Relaxed structures from a DFT study of these cases:
- dicarbonyl(methylcyclopentadienyl)(nitrosyl)molybdenum adsorbed on a full inhibitor layer of acetic acid (bound by AcOH → C2H3O2* + ½ H2; 7.4 per nm²) on bare W(110)
- the reaction [C2H3O2]* + Mo(MeCp)(CO)2(NO) → [C2H3O2]Mo(MeCp)(CO)(NO)* + CO (Mo(MeCp)(CO)2(NO) = dicarbonyl(methylcyclopentadienyl)(nitrosyl)molybdenum) at a full inhibitor layer of acetic acid (bound by AcOH → C2H3O2* + ½ H2; 7.4 per nm²) on bare W(110)
- the reaction Mo(MeCp)(CO)2(NO) → Mo(MeCp)(CO)(NO)* + CO* (Mo(MeCp)(CO)2(NO) = dicarbonyl(methylcyclopentadienyl)(nitrosyl)molybdenum) at a full inhibitor layer of acetic acid (bound by AcOH → C2H3O2* + ½ H2; 7.4 per nm²) on bare W(110)
- the reaction Mo(MeCp)(CO)2(NO) → O* + C8H7MoNO2* (Mo(MeCp)(CO)2(NO) = dicarbonyl(methylcyclopentadienyl)(nitrosyl)molybdenum) at a full inhibitor layer of acetic acid (bound by AcOH → C2H3O2* + ½ H2; 7.4 per nm²) on bare W(110)
- dicarbonyl(methylcyclopentadienyl)(nitrosyl)molybdenum adsorbed on a full inhibitor layer of acetic acid (bound by AcOH → C2H3O2* + ½ H2; 7.4 per nm²), less one molecule per cell, on bare W(110)
- the reaction Mo(MeCp)(CO)2(NO) → O* + C8H7MoNO2* (Mo(MeCp)(CO)2(NO) = dicarbonyl(methylcyclopentadienyl)(nitrosyl)molybdenum) at a full inhibitor layer of acetic acid (bound by AcOH → C2H3O2* + ½ H2; 7.4 per nm²), less one molecule per cell, on bare W(110)
- the reaction [C2H3O2]* + Mo(MeCp)(CO)2(NO) → [C2H3O2]Mo(MeCp)(CO)(NO)* + CO (Mo(MeCp)(CO)2(NO) = dicarbonyl(methylcyclopentadienyl)(nitrosyl)molybdenum) at a full inhibitor layer of acetic acid (bound by AcOH → C2H3O2* + ½ H2; 7.4 per nm²), less one molecule per cell, on bare W(110)
- the reaction Mo(MeCp)(CO)2(NO) → Mo(MeCp)(CO)(NO)* + CO* (Mo(MeCp)(CO)2(NO) = dicarbonyl(methylcyclopentadienyl)(nitrosyl)molybdenum) at a full inhibitor layer of acetic acid (bound by AcOH → C2H3O2* + ½ H2; 7.4 per nm²), less one molecule per cell, on bare W(110)

They can include metastable forms and reference structures, such as a clean host or a free molecule. Learned potentials proposed many of the starting structures, and made any amorphous part.

A slab (C30H40MoNO25W84), relaxed in r2SCAN+rVV10 with the first 42 atoms held:
181
Lattice="12.9382 0 0 -5.9863 11.47 0 0 0 30" pbc="T T F"
W 3.862 0.273 6
W 11.586 0.819 6
W 6.373 1.365 6
W 1.159 1.912 6
W 8.883 2.458 6
W 3.669 3.004 6
W -1.545 3.55 6
W 6.179 4.096 6
W 0.965 4.643 6
W 8.69 5.189 6
W 3.476 5.735 6
W -1.738 6.281 6
W 5.986 6.827 6
W 0.772 7.374 6
W 8.497 7.92 6
W 3.283 8.466 6
W -1.931 9.012 6
W 5.793 9.558 6
W 0.579 10.104 6
W -4.635 10.651 6
W 3.09 11.197 6
W 0 0 8.235
W 7.724 0.546 8.235
W 2.51 1.092 8.235
W 10.235 1.639 8.235
W 5.021 2.185 8.235
W -0.193 2.731 8.235
W 7.531 3.277 8.235
W 2.317 3.823 8.235
W 10.042 4.37 8.235
W 4.828 4.916 8.235
W -0.386 5.462 8.235
W 7.338 6.008 8.235
W 2.124 6.554 8.235
W -3.09 7.101 8.235
W 4.635 7.647 8.235
W -0.579 8.193 8.235
W 7.145 8.739 8.235
W 1.931 9.285 8.235
W -3.283 9.832 8.235
W 4.441 10.378 8.235
W -0.772 10.924 8.235
W -1.554 3.552 10.45
W -1.928 9.011 10.45
W 3.857 0.274 10.465
W 11.586 0.814 10.456
W 6.37 1.365 10.481
W 1.159 1.917 10.458
W 8.881 2.456 10.459
W 3.673 3.013 10.469
W 6.172 4.092 10.478
W 0.974 4.64 10.462
W 8.68 5.191 10.459
W 3.482 5.731 10.469
W -1.729 6.286 10.455
W 5.977 6.823 10.474
W 0.777 7.371 10.477
W 8.501 7.92 10.455
W 3.282 8.464 10.467
W 5.796 9.563 10.472
W 0.578 10.106 10.461
W -4.627 10.651 10.459
W 3.089 11.195 10.454
W -0.215 2.734 12.631
W 10.036 4.368 12.64
W 12.922 0.024 12.657
W 7.728 0.524 12.677
W 2.527 1.082 12.667
W 10.195 1.66 12.662
W 5.022 2.18 12.69
W 7.51 3.269 12.675
W 2.294 3.831 12.689
W -0.398 5.472 12.651
W 7.361 5.982 12.661
W 2.142 6.544 12.679
W -3.093 7.121 12.653
W 4.668 7.655 12.674
W -0.579 8.185 12.683
W 7.155 8.763 12.652
W 1.97 9.258 12.661
W -3.289 9.828 12.679
W 4.44 10.405 12.675
W -0.754 10.889 12.657
W 4.811 4.929 12.785
O 12.706 0.015 14.727
O 2.495 0.828 14.743
O 10.146 1.944 14.737
O -0.117 2.843 14.699
O 7.319 3.116 14.745
O 1.953 3.64 14.73
O 9.973 4.162 14.713
O -0.427 5.672 14.717
O 7.655 6.072 14.705
O -3.259 6.983 14.709
O 6.971 8.692 14.718
O 2.061 9.019 14.732
O -3.295 10.076 14.739
O -0.539 10.895 14.723
O 7.514 0.259 14.756
O 5.27 2.246 14.768
O 4.829 4.997 14.75
O 2.252 6.802 14.768
O -0.616 7.893 14.765
O 4.911 7.859 14.762
O 4.644 10.678 14.751
C 9.996 3.054 15.325
C 0.911 3.238 15.322
C 8.661 6.526 15.316
C -0.587 6.764 15.337
C 2.273 7.932 15.343
C 5.935 8.32 15.349
C -3.408 11.183 15.339
C 0.536 11.185 15.326
C 5.638 11.211 15.328
C 6.314 2.654 15.364
C 4.849 5.095 16.053
H 2.783 5.017 16.446
H 3.567 3.46 16.476
O 5.762 5.611 16.681
C 11.532 0.122 16.77
H 11.644 1.202 16.821
C 9.819 3.088 16.81
C 0.86 3.22 16.817
C 3.683 4.5 16.772
C 8.682 6.56 16.808
C -0.73 6.677 16.823
C 2.57 7.995 16.808
C 5.933 8.478 16.834
H 0.411 9.744 16.837
C 0.613 10.814 16.771
C -3.431 11.184 16.834
C 6.391 2.565 16.856
H 7.217 1.911 17.131
H -0.081 2.794 17.15
H 9.004 3.768 17.05
H -1.401 5.855 17.065
H 3.306 7.239 17.074
H 8.883 7.585 17.129
H 2.938 8.987 17.057
H 5.085 9.089 17.133
H 3.478 0.166 17.208
H 1.725 0.323 17.192
H 9.602 2.1 17.204
H 1.691 2.645 17.221
H 0.954 4.233 17.208
H 9.506 5.945 17.168
H 7.741 6.202 17.212
H -1.11 7.608 17.237
H 6.859 8.948 17.155
H -3.516 10.165 17.206
H 1.593 11.039 17.186
H 4.585 11.307 17.192
H 5.461 2.18 17.27
H 10.727 3.474 17.281
H 6.591 3.552 17.272
H 0.237 6.438 17.272
H 5.825 7.501 17.299
H 6.359 11.147 17.341
H -0.157 11.334 17.344
H 1.665 7.814 17.389
H 3.827 4.587 17.847
H -1.587 9.437 18.414
O 3.298 2.307 19.184
H 1.122 9.276 19.185
C -1.677 9.494 19.488
O 7.54 0.964 19.75
N 3.862 1.452 19.757
H -3.82 10.056 19.784
H 0.783 7.725 19.953
C 6.475 0.676 20.087
C 0.758 8.808 20.099
C -2.858 9.82 20.214
C -0.631 9.249 20.423
Mo 4.67 0.079 20.626
H 1.449 9.05 20.906
C -2.549 9.792 21.596
C -1.169 9.44 21.721
C 4.836 1.142 22.284
H -3.234 9.975 22.409
H -0.625 9.322 22.646
O 4.907 1.729 23.271

A slab (C30H40MoNO25W84), relaxed in r2SCAN+rVV10 with the first 42 atoms held:
181
Lattice="12.9382 0 0 -5.9863 11.47 0 0 0 30" pbc="T T F"
W 3.862 0.273 6
W 11.586 0.819 6
W 6.373 1.365 6
W 1.159 1.912 6
W 8.883 2.458 6
W 3.669 3.004 6
W -1.545 3.55 6
W 6.179 4.096 6
W 0.965 4.643 6
W 8.69 5.189 6
W 3.476 5.735 6
W -1.738 6.281 6
W 5.986 6.827 6
W 0.772 7.374 6
W 8.497 7.92 6
W 3.283 8.466 6
W -1.931 9.012 6
W 5.793 9.558 6
W 0.579 10.104 6
W -4.635 10.651 6
W 3.09 11.197 6
W 0 0 8.235
W 7.724 0.546 8.235
W 2.51 1.092 8.235
W 10.235 1.639 8.235
W 5.021 2.185 8.235
W -0.193 2.731 8.235
W 7.531 3.277 8.235
W 2.317 3.823 8.235
W 10.042 4.37 8.235
W 4.828 4.916 8.235
W -0.386 5.462 8.235
W 7.338 6.008 8.235
W 2.124 6.554 8.235
W -3.09 7.101 8.235
W 4.635 7.647 8.235
W -0.579 8.193 8.235
W 7.145 8.739 8.235
W 1.931 9.285 8.235
W -3.283 9.832 8.235
W 4.441 10.378 8.235
W -0.772 10.924 8.235
W -1.928 9.011 10.448
W 3.856 0.275 10.465
W 11.586 0.814 10.457
W 6.369 1.365 10.48
W 1.159 1.917 10.459
W 8.881 2.455 10.458
W 3.672 3.013 10.47
W -1.554 3.553 10.45
W 6.171 4.093 10.478
W 0.974 4.64 10.464
W 8.68 5.191 10.457
W 3.483 5.731 10.472
W -1.728 6.285 10.454
W 5.977 6.824 10.473
W 0.777 7.37 10.477
W 8.5 7.92 10.454
W 3.282 8.463 10.467
W 5.796 9.564 10.472
W 0.578 10.106 10.461
W -4.628 10.652 10.459
W 3.089 11.195 10.454
W -0.214 2.735 12.632
W 10.037 4.368 12.639
W -3.093 7.12 12.649
W 12.923 0.024 12.66
W 7.727 0.522 12.679
W 2.527 1.079 12.668
W 10.194 1.66 12.663
W 5.022 2.18 12.689
W 7.511 3.27 12.669
W 2.295 3.831 12.692
W -0.398 5.473 12.655
W 7.361 5.982 12.659
W 2.143 6.543 12.683
W 4.667 7.654 12.673
W -0.58 8.185 12.68
W 7.154 8.763 12.651
W 1.97 9.258 12.662
W -3.29 9.826 12.674
W 4.44 10.406 12.676
W -0.754 10.889 12.654
W 4.813 4.929 12.782
O 12.707 0.018 14.73
O 2.522 0.817 14.744
O 10.145 1.947 14.738
O -0.12 2.846 14.702
O 7.326 3.121 14.734
O 1.953 3.638 14.74
O 9.975 4.165 14.711
O -0.43 5.681 14.724
O 7.653 6.074 14.705
O -3.261 6.986 14.704
O 6.966 8.694 14.715
O 2.056 9.017 14.733
O -3.274 10.064 14.734
O 4.645 10.68 14.75
O -0.544 10.895 14.718
O 7.51 0.256 14.759
O 5.278 2.246 14.769
O 4.839 4.999 14.765
O 2.251 6.8 14.774
O -0.619 7.902 14.758
O 4.906 7.858 14.757
C 9.999 3.058 15.326
C 0.91 3.23 15.326
C 8.659 6.535 15.312
C -0.587 6.778 15.338
C 2.264 7.931 15.348
C 5.928 8.323 15.345
C -3.344 11.172 15.336
C 0.528 11.186 15.328
C 5.637 11.216 15.328
C 6.326 2.654 15.357
C 4.865 5.062 16.06
H 3.567 3.411 16.424
H 2.813 4.982 16.514
O 5.764 5.59 16.708
C 11.524 0.13 16.769
H 11.662 1.207 16.822
C 6.426 2.559 16.844
C 9.826 3.097 16.811
C 0.866 3.168 16.822
C 3.713 4.43 16.778
C 8.674 6.583 16.803
C -0.73 6.705 16.825
C 2.547 7.996 16.817
C 5.914 8.484 16.828
C 0.589 10.826 16.778
C -3.283 11.177 16.829
H 0.402 9.755 16.853
H 8.986 3.748 17.046
H 7.25 1.896 17.1
H -0.115 2.838 17.149
H -1.496 5.97 17.065
H 3.277 7.235 17.088
H 8.968 7.585 17.121
H 2.921 8.986 17.068
H 5.076 9.112 17.117
H 3.337 0.53 17.159
H 9.644 2.108 17.219
H 1.622 2.468 17.182
H 9.425 5.887 17.177
H 7.699 6.315 17.192
H -0.996 7.672 17.245
H 6.847 8.93 17.163
H -2.897 10.228 17.198
H 1.553 11.073 17.215
H -4.286 11.342 17.23
H 4.565 11.339 17.181
H 5.502 2.177 17.273
H 6.644 3.541 17.262
H 10.718 3.525 17.275
H 1.084 4.142 17.258
H 0.203 6.347 17.265
H 5.779 7.513 17.293
H -0.208 11.334 17.322
H 1.637 7.826 17.393
H 6.331 11.135 17.352
H 3.891 4.463 17.853
H 3.755 2.021 18.944
H 4.816 0.666 19.357
O 8.097 1.289 19.414
C 6.424 6.116 19.488
C 4.036 1.327 19.738
H 3.162 0.708 19.962
C 7.536 2.114 20.01
O 6.54 5.091 19.975
H 3.553 4.056 20.699
C 4.483 2.062 20.956
Mo 6.53 3.281 21.21
C 4.129 3.38 21.319
C 5.289 1.536 22.022
H 5.682 0.532 22.075
N 8.017 3.665 22.142
C 4.661 3.685 22.602
O 8.931 3.848 22.866
C 5.385 2.535 23.034
H 4.527 4.603 23.151
H 5.91 2.434 23.972

A slab (C30H40MoNO25W84), relaxed in r2SCAN+rVV10 with the first 42 atoms held:
181
Lattice="12.9382 0 0 -5.9863 11.47 0 0 0 30" pbc="T T F"
W 3.862 0.273 6
W 11.586 0.819 6
W 6.373 1.365 6
W 1.159 1.912 6
W 8.883 2.458 6
W 3.669 3.004 6
W -1.545 3.55 6
W 6.179 4.096 6
W 0.965 4.643 6
W 8.69 5.189 6
W 3.476 5.735 6
W -1.738 6.281 6
W 5.986 6.827 6
W 0.772 7.374 6
W 8.497 7.92 6
W 3.283 8.466 6
W -1.931 9.012 6
W 5.793 9.558 6
W 0.579 10.104 6
W -4.635 10.651 6
W 3.09 11.197 6
W 0 0 8.235
W 7.724 0.546 8.235
W 2.51 1.092 8.235
W 10.235 1.639 8.235
W 5.021 2.185 8.235
W -0.193 2.731 8.235
W 7.531 3.277 8.235
W 2.317 3.823 8.235
W 10.042 4.37 8.235
W 4.828 4.916 8.235
W -0.386 5.462 8.235
W 7.338 6.008 8.235
W 2.124 6.554 8.235
W -3.09 7.101 8.235
W 4.635 7.647 8.235
W -0.579 8.193 8.235
W 7.145 8.739 8.235
W 1.931 9.285 8.235
W -3.283 9.832 8.235
W 4.441 10.378 8.235
W -0.772 10.924 8.235
W -1.928 9.011 10.448
W 3.856 0.274 10.465
W 11.587 0.814 10.457
W 6.369 1.365 10.48
W 1.159 1.917 10.459
W 8.881 2.455 10.458
W 3.672 3.013 10.469
W -1.554 3.553 10.45
W 6.171 4.093 10.476
W 0.974 4.64 10.464
W 8.68 5.192 10.457
W 3.482 5.732 10.47
W -1.729 6.285 10.455
W 5.977 6.825 10.473
W 0.777 7.37 10.477
W 8.5 7.919 10.454
W 3.282 8.463 10.467
W 5.796 9.563 10.473
W 0.578 10.106 10.461
W -4.628 10.652 10.459
W 3.089 11.195 10.454
W -0.215 2.735 12.632
W 10.037 4.367 12.64
W 12.923 0.024 12.66
W 7.728 0.524 12.677
W 2.527 1.079 12.669
W 10.195 1.66 12.663
W 5.02 2.18 12.688
W 7.511 3.27 12.668
W 2.294 3.831 12.691
W -0.398 5.473 12.656
W 7.362 5.983 12.659
W 2.142 6.545 12.683
W -3.094 7.119 12.653
W 4.668 7.655 12.675
W -0.581 8.186 12.681
W 7.155 8.762 12.652
W 1.97 9.26 12.66
W -3.29 9.825 12.676
W 4.44 10.405 12.676
W -0.754 10.889 12.655
W 4.812 4.93 12.775
O 12.709 0.015 14.73
O 2.52 0.818 14.748
O 10.144 1.944 14.739
O -0.122 2.845 14.702
O 7.324 3.119 14.732
O 1.954 3.631 14.738
O 9.973 4.161 14.712
O 4.838 5 14.748
O -0.429 5.681 14.725
O 7.653 6.069 14.703
O -3.261 6.979 14.707
O 6.972 8.69 14.717
O 2.053 9.025 14.73
O -3.274 10.065 14.738
O -0.539 10.896 14.721
O 7.513 0.261 14.758
O 5.273 2.25 14.767
O 2.25 6.809 14.775
O -0.619 7.901 14.759
O 4.912 7.855 14.765
O 4.647 10.676 14.752
C 9.995 3.055 15.327
C 0.909 3.229 15.325
C 8.66 6.52 15.315
C -0.587 6.777 15.339
C 2.265 7.941 15.347
C -3.349 11.173 15.34
C 0.534 11.189 15.327
C 5.641 11.209 15.329
C 6.322 2.656 15.354
C 5.937 8.315 15.35
C 4.854 5.093 16.044
H 2.783 5.044 16.441
H 3.544 3.474 16.459
O 5.766 5.593 16.689
C 11.533 0.116 16.772
H 11.647 1.196 16.826
C 6.417 2.566 16.841
C 9.819 3.092 16.812
C 0.862 3.182 16.821
C 3.676 4.512 16.76
C 8.682 6.545 16.806
C -0.72 6.705 16.827
C 2.556 8.017 16.814
C 5.941 8.469 16.836
C 0.599 10.832 16.778
C -3.284 11.18 16.835
H 0.381 9.768 16.864
H 2.959 9 17.045
H 7.244 1.911 17.109
H -0.107 2.819 17.149
H 8.99 3.753 17.054
H -1.435 5.923 17.078
H 3.265 7.241 17.095
H 8.902 7.563 17.134
H 5.092 9.076 17.142
H 1.747 0.053 17.241
H 3.471 0.417 17.151
H 9.628 2.101 17.213
H 1.642 2.519 17.196
H 1.039 4.171 17.243
H 9.492 5.911 17.162
H 7.739 6.197 17.21
H -1.045 7.658 17.24
H 6.867 8.938 17.155
H -3.055 10.186 17.213
H 1.575 11.055 17.202
H 4.585 11.302 17.192
H 5.493 2.181 17.267
H 10.718 3.504 17.278
H 6.626 3.552 17.256
H 0.236 6.414 17.266
H 5.837 7.49 17.299
H 6.357 11.138 17.345
H -0.175 11.37 17.327
H 1.643 7.886 17.397
H 3.834 4.606 17.833
H 3.603 2.286 18.603
H -1.025 11.42 19.412
C 6.625 4.74 19.574
C 3.556 2.389 19.676
O 7.649 1.448 19.754
H 2.736 4.446 19.942
O 5.73 5.264 20.124
C 6.839 2.146 20.19
H -2.483 10.825 20.204
C 4.378 -0.001 20.331
C 3.076 3.522 20.385
C 3.942 1.395 20.631
Mo 5.375 3.207 20.948
H -1.003 11.062 21.14
C 3.146 3.25 21.77
C 3.695 1.941 21.922
N 6.265 3.427 22.495
H 2.854 3.915 22.568
H 3.878 1.435 22.859
O 6.703 3.452 23.587

A slab (C30H40MoNO25W84), relaxed in r2SCAN+rVV10 with the first 42 atoms held:
181
Lattice="12.9382 0 0 -5.9863 11.47 0 0 0 30" pbc="T T F"
W 3.862 0.273 6
W 11.586 0.819 6
W 6.373 1.365 6
W 1.159 1.912 6
W 8.883 2.458 6
W 3.669 3.004 6
W -1.545 3.55 6
W 6.179 4.096 6
W 0.965 4.643 6
W 8.69 5.189 6
W 3.476 5.735 6
W -1.738 6.281 6
W 5.986 6.827 6
W 0.772 7.374 6
W 8.497 7.92 6
W 3.283 8.466 6
W -1.931 9.012 6
W 5.793 9.558 6
W 0.579 10.104 6
W -4.635 10.651 6
W 3.09 11.197 6
W 0 0 8.235
W 7.724 0.546 8.235
W 2.51 1.092 8.235
W 10.235 1.639 8.235
W 5.021 2.185 8.235
W -0.193 2.731 8.235
W 7.531 3.277 8.235
W 2.317 3.823 8.235
W 10.042 4.37 8.235
W 4.828 4.916 8.235
W -0.386 5.462 8.235
W 7.338 6.008 8.235
W 2.124 6.554 8.235
W -3.09 7.101 8.235
W 4.635 7.647 8.235
W -0.579 8.193 8.235
W 7.145 8.739 8.235
W 1.931 9.285 8.235
W -3.283 9.832 8.235
W 4.441 10.378 8.235
W -0.772 10.924 8.235
W -1.554 3.552 10.448
W -1.927 9.01 10.447
W 3.856 0.275 10.465
W 11.586 0.813 10.456
W 6.368 1.367 10.48
W 1.159 1.916 10.46
W 8.88 2.456 10.456
W 3.672 3.014 10.475
W 6.167 4.095 10.484
W 0.977 4.64 10.465
W 8.68 5.192 10.456
W 3.486 5.73 10.481
W -1.727 6.284 10.453
W 5.977 6.824 10.477
W 0.779 7.368 10.477
W 8.501 7.919 10.45
W 3.283 8.461 10.466
W 5.795 9.564 10.47
W 0.577 10.106 10.457
W -4.629 10.652 10.458
W 3.088 11.196 10.451
W -0.222 2.733 12.623
W 10.04 4.368 12.637
W -3.092 7.117 12.648
W 7.159 8.763 12.64
W 1.966 9.267 12.65
W 12.919 0.024 12.663
W 7.723 0.525 12.677
W 2.528 1.071 12.671
W 10.19 1.657 12.66
W 5.018 2.186 12.696
W 7.514 3.274 12.664
W 2.301 3.828 12.699
W -0.394 5.469 12.657
W 7.36 5.983 12.663
W 2.143 6.544 12.69
W 4.669 7.651 12.681
W -0.579 8.182 12.681
W -3.287 9.822 12.673
W 4.438 10.407 12.671
W -0.757 10.892 12.651
W 4.815 4.932 12.801
O 12.692 0.006 14.735
O 2.52 0.794 14.747
O 10.141 1.939 14.735
O -0.15 2.822 14.692
O 7.349 3.11 14.718
O 1.95 3.531 14.724
O 9.982 4.157 14.705
O -0.415 5.674 14.723
O 7.641 6.071 14.715
O -3.26 6.961 14.693
O 6.994 8.697 14.687
O 2.048 9.064 14.712
O -3.271 10.044 14.73
O 4.634 10.66 14.739
O -0.554 10.895 14.712
O 7.497 0.259 14.758
O 5.288 2.264 14.769
O 2.243 6.856 14.764
O -0.614 7.893 14.759
O 4.933 7.864 14.758
O 4.961 5.043 14.879
C 6.352 2.643 15.346
C 0.899 3.15 15.315
C 10.007 3.053 15.322
C 8.671 6.499 15.313
C -0.568 6.77 15.342
C 2.266 7.988 15.339
C 5.968 8.319 15.334
C -3.348 11.149 15.339
C 0.518 11.181 15.324
C 5.626 11.182 15.331
H 2.637 5.145 16.06
C 4.76 5.103 16.138
H 3.357 3.659 16.657
C 3.425 4.746 16.685
C 11.504 0.048 16.782
C 6.479 2.509 16.821
C 0.863 3.073 16.809
C 9.864 3.098 16.81
C 8.713 6.495 16.796
C -0.664 6.695 16.831
C 2.586 8.074 16.794
C 6.018 8.425 16.813
H 0.372 9.733 16.831
C 0.576 10.801 16.769
C -3.306 11.145 16.833
H 11.557 1.131 16.864
H 7.289 1.816 17.042
O 5.668 5.386 16.972
H 2.982 9.061 17.015
H -0.079 2.642 17.134
H 9.065 3.789 17.07
H -1.326 5.875 17.103
H 9.619 6.001 17.138
H 3.313 7.314 17.066
H 6.902 8.976 17.122
H 3.343 0.469 17.182
H 9.65 2.113 17.215
H 1.686 2.461 17.176
H 0.968 4.071 17.238
H 7.837 6.003 17.199
H 0.319 6.457 17.245
H 6.056 7.425 17.237
H 8.759 7.523 17.16
H 5.119 8.896 17.202
H -2.97 10.179 17.205
H 1.549 11.021 17.2
H 4.574 11.171 17.196
H -4.306 11.352 17.221
H 5.552 2.146 17.256
H 6.734 3.473 17.258
H 10.787 3.48 17.254
H -1.027 7.628 17.256
H 6.349 11.101 17.346
H -0.208 11.312 17.329
H 1.7 7.928 17.412
H 3.338 5.092 17.716
H 4.088 2.682 18.822
Mo 5.573 5.452 19.23
H 1.945 4.22 19.422
C 4.52 7.067 19.396
N 7.075 6.397 19.451
H 6.668 2.551 19.621
C 4.544 3.267 19.609
O 3.887 7.999 19.705
O 8.061 6.97 19.792
C 5.909 3.213 20.007
C 3.856 4.212 20.397
C 2.391 4.502 20.376
H 2.188 5.559 20.553
C 6.07 4.165 21.055
H 1.88 3.931 21.157
C 4.815 4.791 21.294
H 6.988 4.376 21.583
H 4.595 5.519 22.06
O -1.599 7.776 23.388
C -1.172 8.492 24.144

A slab (C29H40MoNO24W84), relaxed in r2SCAN+rVV10 with the first 42 atoms held:
179
Lattice="12.9382 0 0 -5.9863 11.47 0 0 0 30" pbc="T T F"
W 3.862 0.273 6
W 11.586 0.819 6
W 6.373 1.365 6
W 1.159 1.912 6
W 8.883 2.458 6
W 3.669 3.004 6
W -1.545 3.55 6
W 6.179 4.096 6
W 0.965 4.643 6
W 8.69 5.189 6
W 3.476 5.735 6
W -1.738 6.281 6
W 5.986 6.827 6
W 0.772 7.374 6
W 8.497 7.92 6
W 3.283 8.466 6
W -1.931 9.012 6
W 5.793 9.558 6
W 0.579 10.104 6
W -4.635 10.651 6
W 3.09 11.197 6
W 0 0 8.235
W 7.724 0.546 8.235
W 2.51 1.092 8.235
W 10.235 1.639 8.235
W 5.021 2.185 8.235
W -0.193 2.731 8.235
W 7.531 3.277 8.235
W 2.317 3.823 8.235
W 10.042 4.37 8.235
W 4.828 4.916 8.235
W -0.386 5.462 8.235
W 7.338 6.008 8.235
W 2.124 6.554 8.235
W -3.09 7.101 8.235
W 4.635 7.647 8.235
W -0.579 8.193 8.235
W 7.145 8.739 8.235
W 1.931 9.285 8.235
W -3.283 9.832 8.235
W 4.441 10.378 8.235
W -0.772 10.924 8.235
W -1.554 3.552 10.448
W -1.927 9.01 10.447
W 3.855 0.276 10.465
W 11.585 0.812 10.456
W 6.368 1.368 10.48
W 1.159 1.916 10.459
W 8.88 2.456 10.456
W 3.672 3.014 10.475
W 6.167 4.095 10.484
W 0.976 4.641 10.465
W 8.679 5.192 10.456
W 3.486 5.73 10.481
W -1.727 6.284 10.454
W 5.977 6.824 10.477
W 0.779 7.368 10.478
W 8.502 7.919 10.45
W 3.284 8.461 10.466
W 5.795 9.563 10.47
W 0.577 10.107 10.458
W -4.629 10.652 10.457
W 3.088 11.196 10.451
W -0.222 2.733 12.622
W 10.04 4.368 12.637
W -3.093 7.116 12.649
W 7.16 8.763 12.64
W 1.967 9.267 12.649
W -0.755 10.891 12.65
W 12.92 0.024 12.663
W 7.724 0.526 12.678
W 2.528 1.071 12.67
W 10.19 1.657 12.661
W 5.018 2.187 12.696
W 7.513 3.274 12.665
W 2.301 3.828 12.698
W -0.395 5.469 12.658
W 7.36 5.983 12.663
W 2.143 6.544 12.689
W 4.67 7.651 12.681
W -0.58 8.181 12.682
W -3.287 9.822 12.673
W 4.439 10.407 12.671
W 4.814 4.932 12.801
O 12.695 0.005 14.735
O 2.524 0.796 14.745
O 10.14 1.939 14.735
O -0.149 2.821 14.691
O 7.346 3.11 14.72
O 1.951 3.53 14.724
O 9.98 4.157 14.705
O -0.416 5.674 14.724
O 7.64 6.07 14.714
O -3.261 6.961 14.693
O 6.996 8.697 14.687
O 2.049 9.065 14.711
O -3.267 10.047 14.73
O 4.637 10.66 14.74
O -0.551 10.895 14.712
O 7.5 0.26 14.758
O 5.285 2.264 14.768
O 2.243 6.857 14.762
O -0.614 7.893 14.76
O 4.935 7.863 14.758
O 4.955 5.043 14.879
C 6.348 2.644 15.346
C 0.901 3.146 15.314
C 10.005 3.052 15.322
C 8.669 6.5 15.312
C -0.566 6.77 15.342
C 2.267 7.988 15.337
C 5.97 8.319 15.334
C -3.34 11.152 15.338
C 0.521 11.18 15.325
C 5.629 11.182 15.331
H 2.631 5.148 16.058
C 4.754 5.106 16.138
H 3.351 3.667 16.666
C 3.418 4.754 16.686
C 11.507 0.049 16.782
C 6.47 2.512 16.823
C 0.865 3.063 16.808
C 9.858 3.096 16.809
C 8.71 6.495 16.795
C -0.659 6.695 16.832
C 2.589 8.072 16.792
C 6.018 8.429 16.813
H 0.376 9.73 16.829
C 0.58 10.799 16.769
C -3.284 11.15 16.832
H 11.539 1.133 16.859
H 7.274 1.812 17.047
O 5.663 5.387 16.971
H 2.962 9.066 17.021
H -0.072 2.622 17.131
H 9.06 3.789 17.069
H -1.345 5.895 17.105
H 9.609 5.991 17.139
H 3.335 7.328 17.054
H 6.904 8.978 17.12
H 3.348 0.49 17.175
H 9.639 2.111 17.212
H 1.694 2.457 17.173
H 0.961 4.059 17.241
H 7.827 6.012 17.197
H 0.317 6.426 17.242
H 6.051 7.431 17.244
H 8.767 7.522 17.16
H 5.121 8.906 17.197
H -2.92 10.193 17.199
H 1.553 11.016 17.201
H 4.586 11.156 17.201
H -4.286 11.331 17.229
H 5.539 2.156 17.255
H 6.732 3.473 17.259
H 10.781 3.473 17.257
H -0.993 7.637 17.26
H 6.364 11.121 17.343
H -0.204 11.308 17.33
H 1.709 7.897 17.412
H 3.331 5.107 17.715
H 4.055 2.691 18.823
Mo 5.567 5.452 19.228
H 1.914 4.192 19.448
C 4.541 7.086 19.386
N 7.085 6.369 19.453
H 6.632 2.535 19.623
C 4.517 3.273 19.609
O 3.923 8.031 19.683
O 8.082 6.917 19.802
C 5.88 3.205 20.008
C 3.838 4.226 20.395
C 2.375 4.529 20.377
H 2.182 5.597 20.491
C 6.051 4.157 21.054
H 1.87 4.015 21.199
C 4.802 4.797 21.292
H 6.97 4.358 21.583
H 4.59 5.526 22.058
